Relaxed crystal structures

ScGaN2 (Pmc21), relaxed in r2SCAN+rVV10:
{"group": "Pmc2_1", "cell": {"a": 3.352, "b": 5.913, "c": 5.123}, "sites": [["Ga", "2a", 0, 0.3365, 0], ["Sc", "2b", 0.5, 0.8238, -0.0114], ["N", "2a", 0, 0.3545, 0.3792], ["N", "2b", 0.5, 0.8257, 0.404]]}

ZnGaON (P3m1), relaxed in r2SCAN+rVV10:
{"group": "P3m1", "cell": {"a": 3.189, "c": 5.208}, "sites": [["Ga", "1b", "1/3", "2/3", 0], ["O", "1b", "1/3", "2/3", 0.3682], ["Zn", "1c", "2/3", "1/3", 0.5153], ["N", "1c", "2/3", "1/3", 0.895]]}

LaGaN2 (I-42d), relaxed in r2SCAN+rVV10:
{"group": "I-42d", "cell": {"a": 5.688, "c": 7.087}, "sites": [["Ga", "4a", 0, 0, 0], ["La", "4b", 0, 0, 0.5], ["N", "8d", 0.1813, 0.25, 0.125]]}

AgGa2O4H (R-3m), relaxed in r2SCAN+rVV10:
{"group": "R-3m", "cell": {"a": 2.972, "c": 31.796}, "sites": [["Ag", "3a", 0, 0, 0], ["Ga", "6c", 0, 0, 0.236], ["O", "6c", 0, 0, 0.0659], ["O", "6c", 0, 0, 0.4622], ["H", "3b", 0, 0, 0.5]]}

ZnGa2ZrN4 (R3m), relaxed in PBEsol:
{"group": "R3m", "cell": {"a": 3.219, "c": 31.391}, "sites": [["Zr", "3a", 0, 0, 0.3691], ["Zn", "3a", 0, 0, 0.1109], ["Ga", "3a", 0, 0, 0.5249], ["Ga", "3a", 0, 0, 0.9405], ["N", "3a", 0, 0, 0.0027], ["N", "3a", 0, 0, 0.7445], ["N", "3a", 0, 0, 0.1723], ["N", "3a", 0, 0, 0.5876]]}

ZnGa2ZrN4 (R3m), relaxed in r2SCAN+rVV10:
{"group": "R3m", "cell": {"a": 3.221, "c": 31.427}, "sites": [["Zr", "3a", 0, 0, 0.3691], ["Zn", "3a", 0, 0, 0.1115], ["Ga", "3a", 0, 0, 0.5254], ["Ga", "3a", 0, 0, 0.9407], ["N", "3a", 0, 0, 0.0027], ["N", "3a", 0, 0, 0.7448], ["N", "3a", 0, 0, 0.1731], ["N", "3a", 0, 0, 0.5879]]}

MgGa2ZrN4 (R3m), relaxed in PBEsol:
{"group": "R3m", "cell": {"a": 3.223, "c": 31.974}, "sites": [["Zr", "3a", 0, 0, 0.3674], ["Mg", "3a", 0, 0, 0.1113], ["Ga", "3a", 0, 0, 0.5269], ["Ga", "3a", 0, 0, 0.9409], ["N", "3a", 0, 0, 0.0024], ["N", "3a", 0, 0, 0.7436], ["N", "3a", 0, 0, 0.1745], ["N", "3a", 0, 0, 0.5888]]}

MgGa2ZrN4 (R3m), relaxed in r2SCAN+rVV10:
{"group": "R3m", "cell": {"a": 3.225, "c": 31.924}, "sites": [["Zr", "3a", 0, 0, 0.3674], ["Mg", "3a", 0, 0, 0.1115], ["Ga", "3a", 0, 0, 0.5269], ["Ga", "3a", 0, 0, 0.9407], ["N", "3a", 0, 0, 0.0022], ["N", "3a", 0, 0, 0.7441], ["N", "3a", 0, 0, 0.1746], ["N", "3a", 0, 0, 0.5888]]}

LiGa2VN4 (I-42m), relaxed in PBEsol:
{"group": "I-42m", "cell": {"a": 4.529, "c": 8.635}, "sites": [["Li", "2a", 0, 0, 0], ["V", "2b", 0, 0, 0.5], ["Ga", "4d", 0, 0.5, 0.25], ["N", "8i", 0.2729, 0.2729, 0.1234]]}

CdGa2HfN4 (R3m), relaxed in r2SCAN+rVV10:
{"group": "R3m", "cell": {"a": 3.233, "c": 32.908}, "sites": [["Hf", "3a", 0, 0, 0.3631], ["Cd", "3a", 0, 0, 0.1111], ["Ga", "3a", 0, 0, 0.5282], ["Ga", "3a", 0, 0, 0.9398], ["N", "3a", 0, 0, -0.0015], ["N", "3a", 0, 0, 0.7348], ["N", "3a", 0, 0, 0.1765], ["N", "3a", 0, 0, 0.5874]]}

ZnGaON (P3m1), relaxed in r2SCAN:
{"group": "P3m1", "cell": {"a": 3.198, "c": 10.457}, "sites": [["Ga", "1b", "1/3", "2/3", 0], ["N", "1b", "1/3", "2/3", 0.1927], ["Ga", "1c", "2/3", "1/3", 0.2449], ["O", "1c", "2/3", "1/3", 0.4288], ["Zn", "1b", "1/3", "2/3", 0.5], ["O", "1b", "1/3", "2/3", 0.6833], ["Zn", "1c", "2/3", "1/3", 0.7566], ["N", "1c", "2/3", "1/3", 0.9464]]}

ScGa4N5 (P3m1), relaxed in r2SCAN+rVV10:
{"group": "P3m1", "cell": {"a": 3.185, "c": 13.062}, "sites": [["N", "1a", 0, 0, 0], ["Sc", "1b", "1/3", "2/3", 0.068], ["N", "1c", "2/3", "1/3", 0.1999], ["Ga", "1a", 0, 0, 0.2585], ["N", "1a", 0, 0, 0.4053], ["Ga", "1b", "1/3", "2/3", 0.4568], ["N", "1b", "1/3", "2/3", 0.6036], ["Ga", "1c", "2/3", "1/3", 0.6553], ["N", "1c", "2/3", "1/3", 0.802], ["Ga", "1a", 0, 0, 0.854]]}
